Relaxed crystal structures

Cu2ZnGeS4 (I-4), relaxed in r2SCAN+rVV10:
{"group": "I-4", "cell": {"a": 5.285, "c": 10.486}, "sites": [["Cu", "2a", 0, 0, 0], ["Cu", "2c", 0, 0.5, 0.25], ["Zn", "2b", 0, 0, 0.5], ["Ge", "2d", 0, 0.5, 0.75], ["S", "8g", 0.2427, 0.2495, 0.873]]}

Ag2ZnGeS4 (I-4), relaxed in r2SCAN+rVV10:
{"group": "I-4", "cell": {"a": 5.723, "c": 10.331}, "sites": [["Ag", "2a", 0, 0, 0], ["Ag", "2c", 0, 0.5, 0.25], ["Zn", "2b", 0, 0, 0.5], ["Ge", "2d", 0, 0.5, 0.75], ["S", "8g", 0.2889, 0.2406, 0.1272]]}
